Relaxed structures from a DFT study of Hf on Cu's site at the 1/2⟨110⟩ 60° dislocation in Cu (Fm-3m)

They can include metastable forms and reference structures, such as a clean host or a free molecule. Learned potentials proposed many of the starting structures, and made any amorphous part.

The defect in the dipole's cell (Cu629Hf), relaxed in PBEsol with the first 426 atoms held:
630
Lattice="38.3183 0 -0.6299 1.134 24.7042 0.6525 0 0 7.559" pbc="T T T"
Cu 18.339 0.992 -0.262
Cu 37.302 9.267 -0.253
Cu 22.832 0.849 -0.23
Cu 27.319 0.823 -0.156
Cu 19.851 2.97 -0.183
Cu 34.447 11.239 -0.177
Cu 31.819 0.883 -0.057
Cu 24.316 2.868 -0.147
Cu 28.772 2.868 -0.083
Cu 25.798 4.902 -0.086
Cu 21.376 4.965 -0.121
Cu 16.905 5.121 -0.135
Cu 22.924 6.986 -0.073
Cu 27.272 6.958 -0.053
Cu 31.613 7.018 -0.056
Cu 18.603 7.118 -0.092
Cu 35.933 7.139 -0.117
Cu 33.022 9.123 -0.106
Cu 30.176 11.139 -0.064
Cu 31.607 13.244 -0.091
Cu 33.232 2.956 -0.027
Cu 37.722 3.107 0.033
Cu 30.205 4.933 -0.049
Cu 34.618 5.036 -0.019
Cu 24.434 9.028 -0.037
Cu 28.729 9.04 -0.048
Cu 20.152 9.137 -0.045
Cu 25.911 11.092 -0.016
Cu 21.645 11.161 -0.004
Cu 23.115 13.19 0.03
Cu 27.36 13.18 -0.005
Cu 28.777 15.287 0.007
Cu 30.151 17.4 0.036
Cu 24.568 15.238 0.063
Cu 20.353 15.375 0.083
Cu 25.974 17.339 0.115
Cu 21.868 17.389 0.132
Cu 24.024 19.441 0.17
Cu 28.649 19.459 0.201
Cu 1.882 7.311 0.271
Cu 25.514 21.459 0.269
Cu 22.476 23.546 0.329
Cu 30.078 21.494 0.379
Cu 26.986 23.493 0.387
Cu 31.522 23.528 0.525
Cu 0.779 5.183 0.729
Cu 3.948 3.23 0.837
Cu 20.588 0.906 1.011
Cu 16.083 1.089 0.986
Cu 11.574 1.232 0.953
Cu 8.514 3.272 1.002
Cu 5.376 5.264 1.049
Cu 25.073 0.823 1.06
Cu 22.087 2.905 1.091
Cu 26.544 2.857 1.143
Cu 17.604 3.058 1.067
Cu 13.071 3.241 1.051
Cu 19.151 5.034 1.129
Cu 14.624 5.216 1.125
Cu 9.965 5.306 1.124
Cu 38.073 7.225 1.056
Cu 35.164 9.186 1.094
Cu 33.741 13.292 1.095
Cu 29.57 0.842 1.157
Cu 34.068 0.947 1.237
Cu 31.001 2.902 1.207
Cu 23.59 4.921 1.154
Cu 28.002 4.907 1.194
Cu 32.408 4.977 1.225
Cu 20.756 7.04 1.176
Cu 25.098 6.959 1.198
Cu 29.444 6.98 1.209
Cu 33.777 7.071 1.185
Cu 16.478 7.215 1.163
Cu 8.213 7.37 1.197
Cu 12.332 7.409 1.169
Cu 26.582 9.021 1.222
Cu 22.288 9.067 1.22
Cu 30.876 9.075 1.191
Cu 18.027 9.23 1.212
Cu 13.807 9.441 1.219
Cu 28.043 11.108 1.226
Cu 32.311 11.181 1.15
Cu 29.481 13.21 1.22
Cu 30.89 15.311 1.211
Cu 32.265 17.403 1.168
Cu 35.471 3.026 1.258
Cu 36.843 5.107 1.274
Cu 23.778 11.107 1.253
Cu 19.519 11.247 1.256
Cu 15.279 11.455 1.26
Cu 25.239 13.164 1.277
Cu 20.992 13.262 1.296
Cu 16.753 13.47 1.3
Cu 22.46 15.28 1.336
Cu 26.672 15.254 1.301
Cu 18.243 15.485 1.344
Cu 4.005 7.338 1.35
Cu 23.921 17.324 1.386
Cu 28.05 17.378 1.352
Cu 19.789 17.499 1.393
Cu 15.524 17.684 1.382
Cu 26.353 19.438 1.435
Cu 21.692 19.502 1.432
Cu 17.148 19.687 1.429
Cu 30.935 19.482 1.532
Cu 23.237 21.484 1.509
Cu 18.7 21.659 1.49
Cu 14.21 21.822 1.469
Cu 15.713 23.815 1.548
Cu 27.796 21.473 1.567
Cu 24.729 23.501 1.611
Cu 20.22 23.628 1.573
Cu 32.362 21.517 1.75
Cu 29.252 23.505 1.707
Cu 33.785 23.576 1.852
Cu 1.669 3.186 1.986
Cu 13.827 1.177 2.232
Cu 6.231 3.251 2.2
Cu 3.078 5.236 2.17
Cu 22.832 0.849 2.29
Cu 18.339 0.992 2.257
Cu 19.851 2.97 2.336
Cu 15.343 3.156 2.32
Cu 10.794 3.279 2.294
Cu 37.302 9.267 2.267
Cu 34.447 11.239 2.343
Cu 27.319 0.823 2.363
Cu 24.316 2.868 2.373
Cu 28.772 2.868 2.437
Cu 25.798 4.902 2.434
Cu 21.376 4.965 2.399
Cu 16.905 5.121 2.384
Cu 7.662 5.286 2.365
Cu 12.299 5.29 2.387
Cu 22.924 6.986 2.447
Cu 18.603 7.118 2.427
Cu 35.933 7.139 2.403
Cu 14.389 7.326 2.424
Cu 10.282 7.41 2.438
Cu 33.022 9.123 2.414
Cu 31.607 13.244 2.429
Cu 33.018 15.344 2.383
Cu 31.819 0.883 2.463
Cu 33.232 2.956 2.492
Cu 30.205 4.933 2.47
Cu 34.618 5.036 2.501
Cu 27.272 6.958 2.466
Cu 31.613 7.018 2.463
Cu 6.117 7.343 2.503
Cu 24.434 9.028 2.483
Cu 28.729 9.04 2.472
Cu 20.152 9.137 2.475
Cu 15.915 9.339 2.473
Cu 11.7 9.499 2.49
Cu 25.911 11.092 2.504
Cu 30.176 11.139 2.456
Cu 21.645 11.161 2.515
Cu 17.398 11.351 2.517
Cu 13.156 11.537 2.525
Cu 23.115 13.19 2.549
Cu 27.36 13.18 2.514
Cu 28.777 15.287 2.526
Cu 37.722 3.107 2.552
Cu 18.872 13.364 2.558
Cu 14.627 13.561 2.56
Cu 24.568 15.238 2.583
Cu 20.353 15.375 2.603
Cu 16.121 15.583 2.602
Cu 25.974 17.339 2.635
Cu 30.151 17.4 2.555
Cu 21.868 17.389 2.652
Cu 17.672 17.601 2.65
Cu 24.025 19.441 2.689
Cu 28.649 19.459 2.72
Cu 19.401 19.596 2.692
Cu 14.919 19.76 2.68
Cu 16.449 21.751 2.742
Cu 1.882 7.311 2.79
Cu 25.514 21.459 2.788
Cu 20.964 21.561 2.758
Cu 22.476 23.546 2.849
Cu 17.964 23.725 2.821
Cu 13.468 23.881 2.791
Cu 30.078 21.494 2.898
Cu 26.986 23.493 2.907
Cu 31.522 23.528 3.045
Cu 0.779 5.183 3.249
Cu 3.948 3.23 3.357
Cu 20.588 0.906 3.531
Cu 16.083 1.089 3.505
Cu 11.574 1.232 3.472
Cu 8.514 3.272 3.521
Cu 25.073 0.823 3.579
Cu 22.087 2.905 3.61
Cu 17.604 3.058 3.587
Cu 13.071 3.241 3.571
Cu 19.151 5.034 3.649
Cu 14.624 5.216 3.644
Cu 5.376 5.264 3.569
Cu 9.965 5.306 3.644
Cu 38.073 7.225 3.576
Cu 35.164 9.186 3.614
Cu 33.741 13.292 3.615
Cu 29.57 0.842 3.676
Cu 26.544 2.857 3.662
Cu 31.001 2.902 3.727
Cu 23.59 4.921 3.674
Cu 28.002 4.907 3.713
Cu 32.408 4.977 3.744
Cu 20.756 7.04 3.696
Cu 25.098 6.959 3.718
Cu 29.444 6.98 3.729
Cu 33.777 7.071 3.705
Cu 16.478 7.215 3.683
Cu 8.213 7.37 3.717
Cu 12.332 7.409 3.689
Cu 26.582 9.021 3.741
Cu 22.288 9.067 3.739
Cu 30.876 9.075 3.711
Cu 18.027 9.23 3.732
Cu 13.807 9.441 3.739
Cu 28.043 11.108 3.746
Cu 32.311 11.181 3.669
Cu 29.481 13.21 3.74
Cu 30.89 15.311 3.731
Cu 32.265 17.403 3.688
Cu 34.068 0.947 3.757
Cu 35.471 3.026 3.777
Cu 36.843 5.107 3.793
Cu 23.778 11.107 3.772
Cu 19.519 11.247 3.776
Cu 15.279 11.455 3.779
Cu 25.239 13.164 3.796
Cu 20.992 13.262 3.816
Cu 16.753 13.47 3.819
Cu 26.672 15.254 3.821
Cu 4.005 7.338 3.87
Cu 22.46 15.28 3.855
Cu 18.243 15.485 3.864
Cu 23.921 17.324 3.905
Cu 28.05 17.378 3.872
Cu 19.789 17.499 3.913
Cu 15.524 17.684 3.902
Cu 17.148 19.687 3.948
Cu 26.353 19.438 3.955
Cu 21.692 19.502 3.951
Cu 23.237 21.484 4.028
Cu 18.7 21.659 4.01
Cu 14.21 21.822 3.989
Cu 30.935 19.482 4.052
Cu 27.796 21.473 4.087
Cu 24.729 23.501 4.13
Cu 20.22 23.628 4.093
Cu 15.713 23.815 4.068
Cu 29.252 23.505 4.226
Cu 32.362 21.517 4.27
Cu 33.785 23.576 4.372
Cu 1.669 3.186 4.505
Cu 6.231 3.251 4.719
Cu 3.078 5.236 4.69
Cu 22.832 0.849 4.81
Cu 18.339 0.992 4.777
Cu 13.827 1.177 4.751
Cu 15.343 3.156 4.84
Cu 10.794 3.279 4.814
Cu 37.302 9.267 4.786
Cu 27.319 0.823 4.883
Cu 24.316 2.868 4.892
Cu 19.851 2.97 4.856
Cu 21.376 4.965 4.919
Cu 16.905 5.121 4.904
Cu 7.662 5.286 4.885
Cu 12.299 5.29 4.907
Cu 18.603 7.118 4.947
Cu 35.933 7.139 4.922
Cu 14.389 7.326 4.943
Cu 33.022 9.123 4.934
Cu 34.447 11.239 4.862
Cu 31.607 13.244 4.948
Cu 33.018 15.344 4.902
Cu 31.819 0.883 4.982
Cu 28.772 2.868 4.956
Cu 33.232 2.956 5.012
Cu 25.798 4.902 4.953
Cu 30.205 4.933 4.99
Cu 34.618 5.036 5.02
Cu 22.924 6.986 4.966
Cu 27.272 6.958 4.986
Cu 31.613 7.018 4.983
Cu 6.117 7.343 5.022
Cu 10.282 7.41 4.958
Cu 24.434 9.028 5.003
Cu 28.729 9.04 4.992
Cu 20.152 9.137 4.994
Cu 15.915 9.339 4.992
Cu 11.7 9.499 5.01
Cu 25.911 11.092 5.023
Cu 30.176 11.139 4.975
Cu 21.645 11.161 5.035
Cu 17.398 11.351 5.037
Cu 13.156 11.537 5.045
Cu 27.36 13.18 5.034
Cu 28.777 15.287 5.046
Cu 37.722 3.107 5.072
Cu 23.115 13.19 5.069
Cu 18.872 13.364 5.078
Cu 14.627 13.561 5.08
Cu 24.568 15.238 5.102
Cu 20.353 15.375 5.122
Cu 16.121 15.583 5.122
Cu 30.151 17.4 5.075
Cu 25.974 17.339 5.155
Cu 21.868 17.389 5.172
Cu 17.672 17.601 5.17
Cu 24.024 19.441 5.209
Cu 28.649 19.459 5.24
Cu 19.401 19.596 5.211
Cu 14.919 19.76 5.199
Cu 1.882 7.311 5.31
Cu 25.514 21.459 5.308
Cu 20.964 21.561 5.278
Cu 16.449 21.751 5.262
Cu 17.964 23.725 5.341
Cu 13.468 23.881 5.311
Cu 30.078 21.494 5.418
Cu 22.476 23.546 5.368
Cu 26.986 23.493 5.427
Cu 31.522 23.528 5.564
Cu 0.779 5.183 5.768
Cu 3.948 3.23 5.877
Cu 16.083 1.089 6.025
Cu 11.574 1.232 5.992
Cu 8.514 3.272 6.041
Cu 25.073 0.823 6.099
Cu 20.588 0.906 6.05
Cu 22.087 2.905 6.13
Cu 17.604 3.058 6.107
Cu 13.071 3.241 6.09
Cu 5.376 5.264 6.088
Cu 38.073 7.225 6.096
Cu 35.164 9.186 6.133
Cu 33.741 13.292 6.134
Cu 29.57 0.842 6.196
Cu 26.544 2.857 6.182
Cu 31.001 2.902 6.247
Cu 23.59 4.921 6.194
Cu 28.002 4.907 6.233
Cu 19.151 5.034 6.168
Cu 14.624 5.216 6.164
Cu 9.965 5.306 6.164
Cu 20.756 7.04 6.215
Cu 25.098 6.959 6.237
Cu 29.444 6.98 6.249
Cu 33.777 7.071 6.224
Cu 16.478 7.215 6.202
Cu 8.213 7.37 6.236
Cu 12.332 7.409 6.209
Cu 30.876 9.075 6.231
Cu 32.311 11.181 6.189
Cu 32.265 17.403 6.207
Cu 34.068 0.947 6.277
Cu 35.471 3.026 6.297
Cu 32.408 4.977 6.264
Cu 36.843 5.107 6.313
Cu 26.582 9.021 6.261
Cu 22.288 9.067 6.259
Cu 18.027 9.23 6.251
Cu 13.807 9.441 6.258
Cu 23.778 11.107 6.292
Cu 28.043 11.108 6.265
Cu 19.519 11.247 6.296
Cu 15.279 11.455 6.299
Cu 25.239 13.164 6.316
Cu 29.481 13.21 6.259
Cu 20.992 13.262 6.335
Cu 16.753 13.47 6.339
Cu 26.672 15.254 6.34
Cu 30.89 15.311 6.251
Cu 4.005 7.338 6.389
Cu 22.46 15.28 6.375
Cu 18.243 15.485 6.384
Cu 23.921 17.324 6.425
Cu 28.05 17.378 6.392
Cu 19.789 17.499 6.433
Cu 15.524 17.684 6.422
Cu 26.353 19.438 6.475
Cu 21.692 19.502 6.471
Cu 17.148 19.687 6.468
Cu 23.237 21.484 6.548
Cu 18.7 21.659 6.53
Cu 14.21 21.822 6.509
Cu 30.935 19.482 6.572
Cu 27.796 21.473 6.606
Cu 24.729 23.501 6.65
Cu 20.22 23.628 6.614
Cu 15.713 23.815 6.588
Cu 29.252 23.505 6.746
Cu 32.362 21.517 6.789
Cu 33.785 23.576 6.892
Cu 1.669 3.186 7.025
Cu 6.231 3.251 7.239
Cu 3.078 5.236 7.209
Cu 13.827 1.177 7.271
Cu 10.794 3.279 7.334
Cu 15.343 3.156 7.359
Cu 7.662 5.286 7.405
Cu 12.299 5.29 7.426
Cu 33.018 15.344 7.422
Cu 6.117 7.343 7.542
Cu 14.389 7.326 7.463
Cu 10.282 7.41 7.478
Cu 15.915 9.339 7.512
Cu 11.7 9.499 7.53
Cu 17.398 11.351 7.556
Cu 13.156 11.537 7.565
Cu 18.872 13.364 7.599
Cu 14.627 13.561 7.599
Cu 16.121 15.583 7.641
Cu 17.672 17.601 7.689
Cu 19.401 19.596 7.732
Cu 14.919 19.76 7.72
Cu 20.964 21.561 7.798
Cu 16.449 21.751 7.781
Cu 13.468 23.881 7.83
Cu 17.964 23.725 7.86
Cu 36.317 1.03 0.006
Cu 33.234 19.516 0.436
Cu 34.635 21.573 0.591
Cu 36.041 23.652 0.636
Cu 2.516 1.186 0.719
Cu 37.76 19.655 0.667
Cu 39.137 21.741 0.677
Cu 36.504 17.537 0.843
Cu 7.055 1.242 0.867
Cu 38.005 13.443 0.908
Cu 36.58 11.314 0.997
Cu 35.148 15.405 1.005
Cu 9.598 9.491 1.249
Cu 5.381 9.424 1.328
Cu 6.796 11.519 1.325
Cu 11.033 11.574 1.277
Cu 8.235 13.631 1.326
Cu 12.498 13.623 1.303
Cu 5.433 15.589 1.316
Cu 9.705 15.718 1.336
Cu 13.99 15.657 1.337
Cu 2.419 17.687 1.321
Cu 6.931 17.769 1.304
Cu 3.846 19.847 1.293
Cu 2.225 23.824 1.326
Cu 2.533 11.453 1.44
Cu 3.966 13.54 1.39
Cu 1.09 15.563 1.446
Cu 11.204 17.779 1.36
Cu 8.318 19.848 1.364
Cu 12.712 19.813 1.407
Cu 5.294 21.872 1.354
Cu 9.763 21.888 1.421
Cu 6.733 23.913 1.413
Cu 1.119 9.35 1.524
Cu 11.23 23.916 1.505
Cu 0.256 1.114 1.929
Cu 35.518 19.577 1.856
Cu 36.894 21.656 1.904
Cu 38.293 23.74 1.926
Cu 38.634 17.618 2.028
Cu 4.785 1.223 2.053
Cu 9.325 1.256 2.182
Cu 38.709 11.384 2.163
Cu 37.277 15.489 2.158
Cu 34.384 17.446 2.241
Cu 35.874 13.36 2.263
Cu 36.317 1.029 2.526
Cu 7.494 9.454 2.539
Cu 4.667 11.485 2.633
Cu 8.915 11.561 2.555
Cu 6.106 13.573 2.609
Cu 10.364 13.647 2.569
Cu 7.547 15.709 2.6
Cu 11.85 15.703 2.593
Hf 4.679 17.734 2.604
Cu 13.366 17.743 2.631
Cu 9.048 17.789 2.61
Cu 1.669 19.723 2.58
Cu 10.512 19.843 2.648
Cu 6.146 19.894 2.611
Cu 3.053 21.828 2.588
Cu 4.48 23.885 2.624
Cu 3.255 9.4 2.669
Cu 1.81 13.484 2.718
Cu 3.216 15.556 2.653
Cu 7.559 21.918 2.65
Cu 11.986 21.87 2.711
Cu 8.999 23.938 2.726
Cu 33.234 19.515 2.956
Cu 34.634 21.572 3.11
Cu 2.517 1.186 3.239
Cu 37.76 19.655 3.182
Cu 39.137 21.741 3.192
Cu 36.04 23.652 3.155
Cu 7.056 1.242 3.388
Cu 38.006 13.443 3.43
Cu 36.505 17.537 3.361
Cu 36.582 11.313 3.518
Cu 35.149 15.405 3.525
Cu 5.381 9.424 3.849
Cu 9.598 9.491 3.768
Cu 6.796 11.519 3.845
Cu 11.034 11.573 3.795
Cu 8.235 13.631 3.841
Cu 12.498 13.623 3.822
Cu 2.226 23.824 3.845
Cu 3.963 13.54 3.919
Cu 5.426 15.591 3.913
Cu 9.705 15.718 3.85
Cu 13.99 15.657 3.857
Cu 2.428 17.685 3.92
Cu 6.93 17.769 3.909
Cu 11.205 17.779 3.879
Cu 3.848 19.85 3.891
Cu 8.316 19.849 3.892
Cu 12.712 19.814 3.926
Cu 5.297 21.874 3.879
Cu 9.761 21.89 3.944
Cu 6.736 23.913 3.935
Cu 1.119 9.348 4.045
Cu 2.532 11.452 3.965
Cu 1.092 15.562 3.971
Cu 11.23 23.917 4.026
Cu 0.253 1.12 4.445
Cu 35.518 19.576 4.376
Cu 36.89 21.657 4.423
Cu 38.292 23.741 4.445
Cu 4.785 1.222 4.573
Cu 38.618 17.621 4.563
Cu 9.318 1.248 4.702
Cu 38.716 11.396 4.683
Cu 37.281 15.491 4.679
Cu 35.875 13.361 4.783
Cu 34.377 17.446 4.756
Cu 36.317 1.031 5.046
Cu 7.495 9.448 5.056
Cu 8.915 11.56 5.074
Cu 6.114 13.556 5.143
Cu 10.367 13.645 5.087
Cu 7.571 15.688 5.126
Cu 11.852 15.703 5.112
Cu 13.373 17.744 5.147
Cu 9.067 17.784 5.147
Cu 1.645 19.737 5.105
Cu 6.08 19.809 5.123
Cu 3.04 21.842 5.124
Cu 4.48 23.881 5.144
Cu 3.255 9.402 5.19
Cu 4.668 11.489 5.155
Cu 1.829 13.519 5.238
Cu 3.257 15.634 5.167
Cu 4.672 17.729 5.176
Cu 10.507 19.841 5.169
Cu 7.521 21.873 5.171
Cu 11.983 21.869 5.231
Cu 8.981 23.919 5.246
Cu 33.234 19.515 5.476
Cu 34.633 21.573 5.629
Cu 37.752 19.657 5.704
Cu 39.13 21.746 5.714
Cu 36.04 23.653 5.675
Cu 2.518 1.184 5.758
Cu 7.054 1.239 5.907
Cu 38.01 13.445 5.948
Cu 36.482 17.538 5.88
Cu 36.582 11.313 6.037
Cu 35.15 15.406 6.044
Cu 9.597 9.489 6.288
Cu 11.034 11.572 6.315
Cu 12.498 13.623 6.342
Cu 5.381 9.425 6.368
Cu 6.803 11.498 6.364
Cu 3.967 13.566 6.434
Cu 8.243 13.625 6.363
Cu 5.419 15.646 6.394
Cu 9.713 15.713 6.372
Cu 13.992 15.658 6.377
Cu 2.474 17.692 6.4
Cu 6.87 17.756 6.386
Cu 11.228 17.778 6.399
Cu 3.86 19.795 6.372
Cu 8.291 19.833 6.408
Cu 12.711 19.814 6.446
Cu 5.289 21.85 6.397
Cu 2.215 23.843 6.364
Cu 2.533 11.46 6.482
Cu 1.108 15.574 6.488
Cu 9.752 21.882 6.462
Cu 6.731 23.904 6.453
Cu 11.226 23.914 6.545
Cu 1.119 9.351 6.564
Cu 35.517 19.578 6.897
Cu 36.891 21.657 6.944
Cu 0.254 1.12 6.972
Cu 38.292 23.74 6.966
Cu 4.784 1.221 7.091
Cu 38.61 17.622 7.051
Cu 9.318 1.249 7.219
Cu 38.716 11.396 7.202
Cu 37.279 15.491 7.196
Cu 35.874 13.361 7.301
Cu 34.38 17.446 7.284
Cu 7.495 9.447 7.582
Cu 8.915 11.56 7.595
Cu 6.117 13.557 7.631
Cu 10.368 13.645 7.61
Cu 7.573 15.689 7.632
Cu 11.851 15.704 7.633
Cu 4.669 17.726 7.595
Cu 9.067 17.783 7.632
Cu 1.644 19.736 7.611
Cu 3.04 21.842 7.611
Cu 3.255 9.402 7.708
Cu 4.668 11.49 7.671
Cu 3.258 15.636 7.698
Cu 13.373 17.744 7.674
Cu 6.078 19.807 7.655
Cu 10.509 19.84 7.686
Cu 7.52 21.873 7.688
Cu 11.984 21.868 7.749
Cu 4.479 23.88 7.663
Cu 1.829 13.52 7.756
Cu 8.981 23.919 7.765

The defect in the perfect supercell (Cu242Hf), relaxed in PBEsol with the first 39 atoms held:
243
Lattice="19.6389 0 1.2598 10.9105 18.5157 1.2598 0 0 7.559" pbc="T T T"
Cu 6.546 6.172 1.26
Cu 8.001 8.229 1.26
Cu 7.274 4.115 2.52
Cu 8.728 6.172 2.52
Cu 5.819 8.229 2.52
Cu 10.183 8.229 2.52
Cu 16.002 10.287 2.52
Cu 20.366 10.287 2.52
Cu 17.457 12.344 2.52
Cu 18.912 14.401 2.52
Cu 6.546 6.172 3.78
Cu 8.001 8.229 3.78
Cu 18.184 10.287 3.78
Cu 22.548 10.287 3.78
Cu 19.639 12.344 3.78
Cu 7.274 4.115 5.039
Cu 8.728 6.172 5.039
Cu 5.819 8.229 5.039
Cu 10.183 8.229 5.039
Cu 16.002 10.287 5.039
Cu 20.366 10.287 5.039
Cu 17.457 12.344 5.039
Cu 18.912 14.401 5.039
Cu 6.546 6.172 6.299
Cu 8.001 8.229 6.299
Cu 18.184 10.287 6.299
Cu 22.548 10.287 6.299
Cu 19.639 12.344 6.299
Cu 7.274 4.115 7.559
Cu 8.728 6.172 7.559
Cu 5.819 8.229 7.559
Cu 10.183 8.229 7.559
Cu 16.002 10.287 7.559
Cu 20.366 10.287 7.559
Cu 17.457 12.344 7.559
Cu 18.912 14.401 7.559
Cu 18.184 10.287 8.819
Cu 22.548 10.287 8.819
Cu 19.639 12.344 8.819
Cu 0.083 -0.001 0.042
Cu 2.233 -0.002 1.277
Cu 6.555 0.001 1.254
Cu 10.896 0 1.26
Cu 15.193 0 1.299
Cu 3.652 2.06 1.26
Cu 8.004 2.059 1.261
Cu 12.358 2.06 1.257
Cu 16.703 2.137 1.3
Cu 5.096 4.116 1.26
Cu 9.455 4.115 1.259
Cu 13.814 4.12 1.257
Cu 10.909 6.172 1.26
Cu 15.27 6.187 1.259
Cu 12.365 8.227 1.259
Cu 9.457 10.278 1.26
Cu 13.82 10.29 1.259
Cu 10.916 12.33 1.261
Cu 12.371 14.396 1.26
Cu 4.403 0 2.52
Cu 8.718 0.001 2.516
Cu 13.043 0.003 2.536
Cu 1.462 2.054 2.519
Cu 5.825 2.059 2.519
Cu 10.179 2.059 2.519
Cu 14.524 2.074 2.525
Cu 18.908 2.053 2.515
Cu 2.911 4.114 2.519
Cu 11.632 4.117 2.518
Cu 20.366 4.113 2.52
Cu 15.984 4.162 2.535
Cu 4.364 6.172 2.519
Cu 13.088 6.177 2.519
Cu 17.455 6.187 2.521
Cu 21.822 6.173 2.52
Cu 14.543 8.241 2.516
Cu 18.913 8.234 2.52
Cu 23.277 8.231 2.52
Cu 7.273 10.282 2.521
Cu 11.642 10.276 2.517
Cu 24.731 10.284 2.521
Cu 8.731 12.33 2.522
Cu 13.098 12.34 2.52
Cu 21.819 12.344 2.521
Cu 26.183 12.335 2.523
Cu 10.203 14.354 2.539
Cu 14.552 14.399 2.52
Cu 23.267 14.399 2.522
Cu 27.638 14.373 2.525
Cu 11.663 16.442 2.528
Cu 24.708 16.45 2.523
Cu 16.008 16.457 2.522
Cu 20.358 16.457 2.52
Cu 17.462 0 2.571
Cu 29.12 16.378 2.564
Cu 6.558 0 3.784
Cu 10.873 0.001 3.78
Cu 15.246 0.01 3.777
Cu 3.649 2.06 3.779
Cu 8.002 2.058 3.779
Cu 12.351 2.063 3.779
Cu 16.71 2.081 3.779
Cu 5.096 4.115 3.779
Cu 9.453 4.117 3.779
Cu 13.808 4.127 3.778
Cu 18.18 4.118 3.78
Cu 10.908 6.172 3.779
Cu 15.261 6.207 3.779
Cu 19.64 6.173 3.78
Cu 12.364 8.229 3.779
Cu 16.729 8.238 3.78
Cu 21.095 8.23 3.78
Cu 9.457 10.278 3.78
Cu 13.821 10.287 3.78
Cu 10.924 12.309 3.78
Cu 15.277 12.344 3.78
Cu 24.003 12.345 3.78
Cu 12.378 14.389 3.782
Cu 16.733 14.399 3.78
Cu 21.09 14.401 3.781
Cu 25.46 14.405 3.781
Cu 13.835 16.453 3.781
Cu 18.184 16.458 3.781
Cu 22.537 16.456 3.78
Cu 26.916 16.465 3.777
Cu 10.94 18.506 3.783
Cu 0.083 0.001 5.002
Cu 4.379 0 5.04
Cu 8.72 -0.001 5.045
Cu 13.043 0.002 5.024
Cu 17.453 0.001 4.99
Cu 1.478 2.067 5.037
Cu 5.827 2.059 5.039
Cu 10.178 2.059 5.038
Cu 14.523 2.074 5.032
Cu 18.909 2.051 5.043
Cu 2.918 4.119 5.037
Cu 11.634 4.117 5.039
Cu 20.365 4.111 5.038
Cu 15.983 4.162 5.022
Cu 4.366 6.173 5.039
Cu 13.088 6.176 5.04
Cu 17.455 6.186 5.038
Cu 21.821 6.171 5.039
Cu 14.544 8.24 5.043
Cu 18.913 8.234 5.039
Cu 23.276 8.229 5.039
Cu 7.273 10.283 5.039
Cu 11.642 10.275 5.043
Cu 24.729 10.286 5.039
Cu 8.731 12.33 5.039
Cu 13.098 12.339 5.041
Cu 21.821 12.345 5.04
Cu 26.185 12.343 5.04
Cu 10.202 14.354 5.025
Cu 14.553 14.399 5.042
Cu 23.275 14.402 5.04
Cu 27.645 14.398 5.04
Cu 11.662 16.442 5.036
Cu 29.115 16.435 5.042
Cu 16.007 16.457 5.041
Cu 20.361 16.457 5.04
Cu 24.725 16.463 5.041
Cu 13.143 18.514 5.025
Cu 2.213 0.003 6.3
Cu 6.548 0 6.301
Cu 10.898 0 6.299
Cu 15.193 0.002 6.259
Cu 3.653 2.062 6.3
Cu 8.005 2.058 6.299
Cu 12.357 2.06 6.3
Cu 16.705 2.139 6.256
Cu 5.096 4.117 6.3
Cu 9.455 4.115 6.299
Cu 13.815 4.12 6.301
Cu 18.187 4.143 6.295
Cu 10.908 6.172 6.299
Cu 15.27 6.186 6.299
Cu 19.642 6.182 6.297
Cu 12.365 8.226 6.301
Cu 16.729 8.238 6.3
Cu 21.095 8.233 6.298
Cu 9.456 10.278 6.3
Cu 13.82 10.289 6.301
Cu 10.916 12.329 6.301
Cu 15.277 12.344 6.3
Cu 24.002 12.344 6.299
Cu 12.372 14.396 6.303
Cu 16.731 14.401 6.301
Cu 21.09 14.4 6.299
Cu 25.459 14.404 6.299
Cu 13.828 16.456 6.303
Cu 18.183 16.457 6.299
Cu 22.534 16.456 6.3
Cu 26.917 16.464 6.306
Cu 29.122 16.38 7.52
Cu 4.378 0 7.56
Cu 8.728 0 7.557
Hf 17.457 0.001 7.56
Cu 1.48 2.068 7.563
Cu 5.83 2.059 7.558
Cu 10.179 2.059 7.559
Cu 14.549 2.057 7.558
Cu 18.964 2.135 7.561
Cu 2.917 4.12 7.561
Cu 11.636 4.116 7.558
Cu 15.995 4.144 7.559
Cu 20.395 4.155 7.559
Cu 4.367 6.174 7.56
Cu 13.089 6.174 7.559
Cu 17.457 6.19 7.559
Cu 21.834 6.191 7.559
Cu 14.545 8.235 7.559
Cu 18.913 8.236 7.559
Cu 23.282 8.238 7.559
Cu 7.273 10.281 7.56
Cu 11.64 10.281 7.56
Cu 24.733 10.288 7.558
Cu 8.729 12.327 7.559
Cu 13.097 12.342 7.56
Cu 21.818 12.344 7.558
Cu 26.186 12.337 7.558
Cu 10.191 14.372 7.56
Cu 14.55 14.4 7.561
Cu 23.268 14.397 7.558
Cu 27.639 14.375 7.557
Cu 24.706 16.449 7.556
Cu 11.638 16.459 7.562
Cu 16.006 16.457 7.56
Cu 20.356 16.457 7.56
Cu 18.187 4.142 8.822
Cu 19.64 6.181 8.82
Cu 16.729 8.238 8.819
Cu 21.094 8.231 8.82
Cu 15.277 12.344 8.819
Cu 23.992 12.329 8.819
Cu 16.731 14.401 8.82
Cu 21.09 14.4 8.819
Cu 25.43 14.363 8.82
Cu 26.862 16.381 8.819
Cu 13.83 16.457 8.819
Cu 18.181 16.458 8.82
Cu 22.533 16.455 8.819
Cu 23.974 18.514 8.819
